Relaxed structures: C2/m CuAl(001) on Fm-3m CaS(100)

2 cells of CuAl(001) on 3 of CaS(100), with [010] along [011]; the film is strained by +1.1% and −1.1% in the plane and −0.1% along its normal. The learned potential PET-MAD placed the film on the substrate, for up to three pairs of terminations. DFT then relaxed up to 6 Å on each side of the interface, with the rest of the substrate held and the rest of the film rigid, and the same atoms of each slab alone.

The interface (30 Al, 21 Ca, 30 Cu and 21 S atoms), relaxed in r2SCAN+rVV10:
102
Lattice="4.0193 0 0 0 12.0579 0 0 0 48" pbc="T T F"
S 2.013 2.008 6.715
S 2.013 6.027 6.715
S 2.013 10.046 6.715
Ca 0.003 4.017 6.797
Ca 0.003 8.036 6.797
Ca 0.003 12.055 6.797
S 0.001 -0.001 9.59
Ca 2.012 2.009 9.555
S 0.001 4.019 9.59
Ca 2.012 6.028 9.555
S 0.001 8.038 9.59
Ca 2.012 10.047 9.555
Ca 0 0 12.413
S 2.01 2.01 12.413
Ca 0 4.019 12.413
S 2.01 6.029 12.413
Ca 0 8.039 12.413
S 2.01 10.048 12.413
S 0 0 15.255
Ca 2.01 2.01 15.255
S 0 4.019 15.255
Ca 2.01 6.029 15.255
S 0 8.039 15.255
Ca 2.01 10.048 15.255
Ca 0 0 18.097
S 2.01 2.01 18.097
Ca 0 4.019 18.097
S 2.01 6.029 18.097
Ca 0 8.039 18.097
S 2.01 10.048 18.097
S 0.004 0.022 20.822
Ca 2.042 2.045 20.917
Ca 1.987 10.04 20.898
S 0.027 4.041 21.002
Ca 2.013 6.051 21.002
S 4 8.045 20.985
Ca 0.006 0.022 23.506
S 1.883 10.16 23.7
S 2.158 1.945 23.782
Ca 0.19 3.923 23.901
S 2.009 6.094 23.919
Ca 3.869 8.213 23.902
Cu 1.112 11.09 25.943
Cu 2.85 0.909 25.986
Cu 2.957 5.238 26.068
Cu 1.086 6.804 26.081
Al 2.967 2.985 27.195
Al 1.047 8.932 27.193
Al 3.096 10.892 27.243
Al 0.942 4.818 27.341
Al 0.905 1.017 27.506
Al 3.083 7.061 27.647
Cu 0.983 3.074 28.919
Cu 3.033 9.145 28.9
Cu 1.031 10.791 28.869
Cu 2.993 4.733 28.99
Al 1.013 8.404 30.127
Cu 1.007 0.888 30.167
Al 3.007 2.345 30.166
Al 0.995 5.502 30.247
Cu 3.013 6.942 30.223
Al 3.026 11.487 30.19
Cu 1.006 3.142 31.465
Cu 3.015 9.171 31.465
Cu 3.014 4.759 31.559
Cu 1.004 10.788 31.559
Al 1.006 0.86 32.772
Al 3.015 6.889 32.772
Al 3.015 2.872 33.007
Al 1.006 8.901 33.007
Al 1.003 4.879 33.245
Al 3.013 10.908 33.245
Cu 3.016 0.981 34.453
Cu 1.005 2.6 34.549
Cu 1.006 7.01 34.453
Cu 3.015 8.629 34.549
Al 1.006 0.253 35.783
Al 3.015 3.403 35.837
Cu 1.006 4.842 35.811
Al 3.016 6.282 35.783
Al 1.005 9.432 35.837
Cu 3.016 10.871 35.811
Cu 3.015 1.043 37.08
Cu 1.004 2.664 37.136
Cu 1.005 7.072 37.08
Cu 3.013 8.693 37.136
Al 1.005 4.8 38.33
Al 3.014 10.829 38.33
Al 1.007 0.76 38.584
Al 3.017 6.789 38.584
Al 3.014 2.793 38.83
Al 1.004 8.822 38.83
Cu 3.015 4.933 40.107
Cu 1.005 10.962 40.107
Cu 3.015 0.459 40.177
Cu 1.005 6.488 40.177
Al 1.005 4.076 41.167
Al 3.015 10.105 41.167
Al 1.005 1.281 41.327
Cu 3.014 2.689 41.307
Al 3.015 7.31 41.327
Cu 1.004 8.718 41.307

The strained slab of C2/m CuAl(001) alone (30 Al and 30 Cu atoms), relaxed in r2SCAN+rVV10:
60
Lattice="4.0193 0 0 0 12.0579 0 0 0 28.8" pbc="T T F"
Cu 3.024 5.252 6.801
Cu 1.014 11.281 6.801
Cu 3.024 0.797 6.853
Cu 1.014 6.826 6.853
Al 3.024 2.964 7.88
Al 1.014 4.746 7.935
Al 1.014 8.993 7.88
Al 3.024 10.775 7.935
Al 1.014 1.085 8.308
Al 3.024 7.114 8.308
Cu 1.014 3.127 9.635
Cu 3.024 4.782 9.623
Cu 3.024 9.156 9.635
Cu 1.014 10.811 9.623
Al 3.025 2.378 10.844
Al 1.015 8.407 10.844
Cu 1.015 0.922 10.903
Al 1.014 5.502 10.905
Cu 3.024 6.952 10.903
Al 3.024 11.531 10.905
Cu 1.016 3.163 12.159
Cu 3.025 9.193 12.159
Cu 3.024 4.781 12.254
Cu 1.014 10.81 12.254
Al 1.016 0.882 13.466
Al 3.025 6.91 13.466
Al 3.025 2.893 13.701
Al 1.016 8.922 13.701
Al 1.013 4.901 13.939
Al 3.022 10.93 13.939
Cu 3.026 1.003 15.148
Cu 1.016 7.032 15.148
Cu 1.015 2.621 15.243
Cu 3.025 8.65 15.243
Al 1.016 0.275 16.477
Al 3.024 3.425 16.532
Cu 1.016 4.863 16.505
Al 3.025 6.303 16.477
Al 1.015 9.454 16.532
Cu 3.025 10.893 16.505
Cu 3.025 1.065 17.774
Cu 1.013 2.686 17.831
Cu 1.015 7.094 17.774
Cu 3.023 8.715 17.831
Al 1.015 4.822 19.024
Al 3.024 10.851 19.024
Al 1.017 0.781 19.278
Al 3.026 6.81 19.278
Al 3.023 2.815 19.524
Al 1.014 8.844 19.524
Cu 3.025 4.955 20.801
Cu 1.015 10.984 20.801
Cu 3.025 0.48 20.872
Cu 1.015 6.509 20.872
Al 1.015 4.098 21.861
Al 3.025 10.127 21.861
Al 1.015 1.303 22.021
Cu 3.023 2.711 22.002
Al 3.025 7.332 22.021
Cu 1.014 8.74 22.002

The interface (30 Al, 21 Ca, 30 Cu and 21 S atoms), relaxed in r2SCAN+rVV10:
102
Lattice="4.0193 0 0 0 12.0579 0 0 0 48" pbc="T T F"
S 2.013 2.008 6.614
S 2.013 6.027 6.614
S 2.013 10.046 6.614
Ca 0.003 4.017 6.696
Ca 0.003 8.036 6.696
Ca 0.003 12.055 6.696
S 0.001 -0.001 9.489
Ca 2.012 2.009 9.454
S 0.001 4.019 9.489
Ca 2.012 6.028 9.454
S 0.001 8.038 9.489
Ca 2.012 10.047 9.454
Ca 0 0 12.312
S 2.01 2.01 12.312
Ca 0 4.019 12.312
S 2.01 6.029 12.312
Ca 0 8.039 12.312
S 2.01 10.048 12.312
S 0 0 15.154
Ca 2.01 2.01 15.154
S 0 4.019 15.154
Ca 2.01 6.029 15.154
S 0 8.039 15.154
Ca 2.01 10.048 15.154
Ca 0 0 17.996
S 2.01 2.01 17.996
Ca 0 4.019 17.996
S 2.01 6.029 17.996
Ca 0 8.039 17.996
S 2.01 10.048 17.996
Ca 2.008 2.002 20.804
S 4.017 4.037 20.809
Ca 2.007 6.04 20.836
Ca 2.007 10.024 20.827
S 4.017 12.031 20.802
S 4.017 8.027 20.895
Ca 4.016 0.051 23.594
S 2.007 2 23.563
Ca 4.016 3.931 23.596
S 2.004 10.019 23.641
S 2.004 6.016 23.695
Ca 4.014 8.028 23.849
Cu 1.992 10.326 25.901
Cu 1.992 5.78 25.972
Cu 4.001 4.417 26.422
Cu 4.001 11.691 26.42
Al 4.001 9.426 27.203
Al 1.991 0.599 27.283
Al 1.991 3.415 27.27
Al 4.001 6.672 27.27
Cu 1.992 8.053 27.318
Cu 4.001 2.019 27.403
Cu 1.991 10.301 28.49
Cu 1.991 5.847 28.584
Cu 4 4.166 28.805
Cu 4 11.946 28.812
Al 1.991 8.002 29.842
Al 4.001 1.939 29.967
Al 4 9.962 30.075
Al 1.991 3.986 30.152
Al 4 6.054 30.33
Al 1.991 12.007 30.368
Cu 1.991 2.088 31.586
Cu 4.001 8.117 31.586
Cu 4 3.706 31.681
Cu 1.99 9.735 31.681
Al 4.001 1.359 32.915
Cu 4.001 5.949 32.943
Al 1.991 7.388 32.915
Cu 1.991 11.977 32.943
Al 1.99 4.51 32.97
Al 4 10.539 32.97
Cu 1.991 2.163 34.204
Cu 4.001 8.192 34.204
Cu 3.999 3.78 34.298
Cu 1.99 9.809 34.298
Al 4 5.91 35.511
Al 1.991 11.939 35.511
Al 4 1.893 35.746
Al 1.991 7.922 35.746
Al 1.988 3.9 35.984
Al 3.998 9.929 35.984
Cu 1.99 1.622 37.246
Cu 1.99 6.027 37.189
Cu 3.999 7.651 37.246
Cu 4 12.055 37.189
Cu 1.988 3.841 38.492
Al 3.999 5.296 38.52
Cu 3.998 9.87 38.492
Al 1.99 11.325 38.52
Al 4 2.394 38.562
Al 1.99 8.423 38.562
Cu 4 0.027 39.818
Cu 1.99 6.056 39.818
Cu 1.99 1.655 39.87
Cu 3.999 7.684 39.87
Al 1.986 3.861 41.047
Al 3.996 9.89 41.047
Al 3.997 1.932 41.446
Al 3.999 5.749 41.439
Al 1.988 7.961 41.446
Al 1.99 11.778 41.439

The strained slab of C2/m CuAl(001) alone (30 Al and 30 Cu atoms), relaxed in r2SCAN+rVV10:
60
Lattice="4.0193 0 0 0 12.0579 0 0 0 28.8" pbc="T T F"
Cu 3.998 4.358 6.743
Cu 1.989 10.387 6.742
Cu 1.989 5.719 6.775
Cu 3.998 11.748 6.775
Al 1.989 0.583 7.83
Al 1.989 3.43 7.783
Al 3.998 6.612 7.83
Al 3.998 9.459 7.783
Cu 3.998 2.015 7.967
Cu 1.989 8.044 7.967
Cu 3.999 4.205 9.248
Cu 1.989 10.234 9.248
Cu 1.989 5.877 9.293
Cu 3.998 11.906 9.293
Al 3.999 1.937 10.5
Al 1.989 7.966 10.5
Al 1.989 3.93 10.678
Al 3.999 9.959 10.678
Al 3.999 6.008 10.923
Al 1.989 12.037 10.923
Cu 1.99 2.07 12.161
Cu 3.999 8.099 12.161
Cu 3.999 3.688 12.256
Cu 1.989 9.717 12.256
Al 3.999 1.341 13.49
Al 1.989 4.492 13.545
Cu 3.999 5.93 13.518
Al 1.99 7.37 13.49
Al 3.998 10.521 13.545
Cu 1.99 11.959 13.518
Cu 1.989 2.145 14.779
Cu 3.999 8.174 14.779
Cu 3.998 3.762 14.873
Cu 1.988 9.791 14.873
Al 3.999 5.892 16.085
Al 1.989 11.921 16.085
Al 3.999 1.875 16.321
Al 1.989 7.904 16.321
Al 1.987 3.882 16.559
Al 3.996 9.911 16.559
Cu 1.988 1.604 17.821
Cu 1.989 6.008 17.764
Cu 3.998 7.633 17.821
Cu 3.998 12.037 17.764
Al 3.998 2.376 19.137
Cu 1.987 3.823 19.067
Al 3.998 5.278 19.095
Al 1.989 8.405 19.137
Cu 3.996 9.852 19.067
Al 1.988 11.307 19.095
Cu 3.998 0.009 20.393
Cu 1.988 1.637 20.445
Cu 1.988 6.038 20.393
Cu 3.998 7.666 20.445
Al 1.985 3.843 21.622
Al 3.994 9.872 21.622
Al 3.996 1.914 22.021
Al 3.998 5.731 22.014
Al 1.986 7.943 22.021
Al 1.988 11.76 22.014

The interface (30 Al, 21 Ca, 30 Cu and 21 S atoms), relaxed in r2SCAN+rVV10:
102
Lattice="4.0193 0 0 0 12.0579 0 0 0 48" pbc="T T F"
S 2.013 2.008 6.531
S 2.013 6.027 6.531
S 2.013 10.046 6.531
Ca 0.003 4.017 6.612
Ca 0.003 8.036 6.612
Ca 0.003 12.055 6.612
S 0.001 -0.001 9.405
Ca 2.012 2.009 9.371
S 0.001 4.019 9.405
Ca 2.012 6.028 9.371
S 0.001 8.038 9.405
Ca 2.012 10.047 9.371
Ca 0 0 12.228
S 2.01 2.01 12.228
Ca 0 4.019 12.228
S 2.01 6.029 12.228
Ca 0 8.039 12.228
S 2.01 10.048 12.228
S 0 0 15.07
Ca 2.01 2.01 15.07
S 0 4.019 15.07
Ca 2.01 6.029 15.07
S 0 8.039 15.07
Ca 2.01 10.048 15.07
Ca 0 0 17.912
S 2.01 2.01 17.912
Ca 0 4.019 17.912
S 2.01 6.029 17.912
Ca 0 8.039 17.912
S 2.01 10.048 17.912
Ca 2.012 2.018 20.746
Ca 2.012 6.014 20.732
S 0.002 8.049 20.738
Ca 2.012 10.051 20.742
S 0.002 0.001 20.75
S 0.002 4.005 20.767
S 2.014 6.015 23.494
Ca 0.004 7.999 23.547
Ca 0.005 0 23.571
S 2.015 2.039 23.598
S 2.015 10.031 23.608
Ca 0.004 4.061 23.661
Cu 2.02 6.043 25.93
Al 2.018 1.437 25.985
Al 2.018 10.621 26.03
Cu 0.008 0.022 26.392
Al 0.01 7.407 26.531
Al 0.01 4.806 26.777
Cu 0.009 2.231 27.31
Cu 2.019 8.35 27.369
Cu 0.009 9.882 27.415
Cu 2.019 3.761 27.458
Al 2.02 6.008 28.559
Al 0.01 11.922 28.821
Al 2.02 1.832 28.875
Al 0.01 8.065 29.047
Al 2.02 10.002 29.203
Al 0.01 3.858 29.272
Cu 2.02 0.026 30.444
Cu 0.01 6.042 30.408
Cu 0.01 1.656 30.509
Cu 2.02 7.656 30.479
Al 2.02 5.317 31.743
Al 0.011 11.346 31.743
Al 2.019 2.439 31.797
Cu 0.011 3.877 31.771
Al 0.01 8.468 31.797
Cu 2.02 9.906 31.771
Cu 2.02 0.091 33.032
Cu 0.01 6.12 33.032
Cu 0.009 1.709 33.126
Cu 2.019 7.738 33.126
Al 0.01 3.839 34.338
Al 2.02 9.867 34.338
Al 2.02 5.85 34.574
Al 0.01 11.879 34.574
Al 2.017 1.829 34.812
Al 0.008 7.858 34.812
Cu 2.02 3.96 36.02
Cu 0.011 9.989 36.02
Cu 0.01 5.578 36.116
Cu 2.02 11.607 36.116
Al 0.011 3.224 37.349
Al 2.02 9.253 37.349
Al 0.01 0.346 37.409
Cu 2.018 1.785 37.361
Al 2.02 6.375 37.409
Cu 0.009 7.814 37.361
Cu 2.019 3.987 38.621
Cu 0.009 5.615 38.642
Cu 0.01 10.016 38.621
Cu 2.018 11.643 38.642
Al 2.016 1.662 39.936
Al 0.006 7.691 39.936
Al 0.01 3.908 40.278
Al 2.019 9.937 40.278
Al 2.017 5.766 40.382
Al 0.007 11.795 40.382
Cu 0.007 1.877 41.431
Cu 2.017 7.906 41.431
Cu 2.019 3.499 41.498
Cu 0.009 9.528 41.498

The strained slab of C2/m CuAl(001) alone (30 Al and 30 Cu atoms), relaxed in r2SCAN+rVV10:
60
Lattice="4.0193 0 0 0 12.0579 0 0 0 28.8" pbc="T T F"
Cu 0.013 0.012 6.808
Al 2.022 1.403 6.793
Cu 2.022 6.041 6.808
Al 0.013 7.432 6.793
Al 0.013 4.667 6.949
Al 2.022 10.695 6.949
Cu 0.013 2.233 7.893
Cu 2.022 8.262 7.893
Cu 2.022 3.807 7.984
Cu 0.013 9.835 7.984
Al 2.022 5.929 9.266
Al 0.013 11.959 9.266
Al 2.022 1.934 9.504
Al 0.013 7.963 9.504
Al 0.013 3.924 9.756
Al 2.022 9.953 9.756
Cu 2.023 0.022 10.957
Cu 0.013 1.658 11.021
Cu 0.014 6.051 10.957
Cu 2.023 7.686 11.021
Al 2.023 2.449 12.323
Cu 0.014 3.887 12.297
Al 2.024 5.327 12.269
Al 0.013 8.478 12.323
Cu 2.024 9.916 12.297
Al 0.014 11.356 12.269
Cu 2.024 0.101 13.557
Cu 0.014 6.13 13.557
Cu 0.013 1.719 13.652
Cu 2.022 7.748 13.652
Al 0.014 3.848 14.864
Al 2.024 9.877 14.864
Al 2.024 5.86 15.1
Al 0.014 11.889 15.1
Al 2.021 1.839 15.338
Al 0.011 7.868 15.338
Cu 2.024 3.97 16.546
Cu 0.015 9.999 16.546
Cu 0.014 5.588 16.642
Cu 2.023 11.617 16.642
Al 0.014 0.355 17.935
Cu 2.022 1.794 17.887
Al 0.014 3.234 17.875
Al 2.023 6.384 17.935
Cu 0.012 7.823 17.887
Al 2.024 9.263 17.875
Cu 2.023 3.997 19.147
Cu 0.013 10.026 19.147
Cu 0.012 5.624 19.168
Cu 2.022 11.653 19.168
Al 2.019 1.672 20.462
Al 0.01 7.701 20.462
Al 0.014 3.918 20.804
Al 2.023 9.947 20.804
Al 2.02 5.776 20.907
Al 0.011 11.805 20.907
Cu 0.011 1.887 21.957
Cu 2.023 3.509 22.024
Cu 2.021 7.916 21.957
Cu 0.013 9.537 22.024
